Relaxed crystal structures

Ru3B (P-6m2), relaxed in r2SCAN:
{"group": "P-6m2", "cell": {"a": 2.781, "c": 7.075}, "sites": [["Ru", "2h", "1/3", "2/3", 0.2007], ["Ru", "1b", 0, 0, 0.5], ["B", "1a", 0, 0, 0]]}

Re2RuB (Cmc21), relaxed in r2SCAN:
{"group": "Cmc2_1", "cell": {"a": 2.853, "b": 9.194, "c": 7.374}, "sites": [["Ru", "4a", 0, 0.135, 0.065], ["Re", "4a", 0, 0.1286, 0.4311], ["Re", "4a", 0, 0.4222, 0.2459], ["B", "4a", 0, 0.7389, 0.2453]]}

Re2RuB (C2/m), relaxed in r2SCAN:
{"group": "C2/m", "cell": {"a": 9.464, "b": 2.811, "c": 7.336, "beta": 95.32}, "sites": [["Re", "4i", 0.0712, 0, 0.2666], ["Ru", "4i", 0.357, 0, 0.4155], ["Re", "4i", 0.3772, 0, 0.0505], ["B", "4i", 0.2465, 0, 0.7743]]}
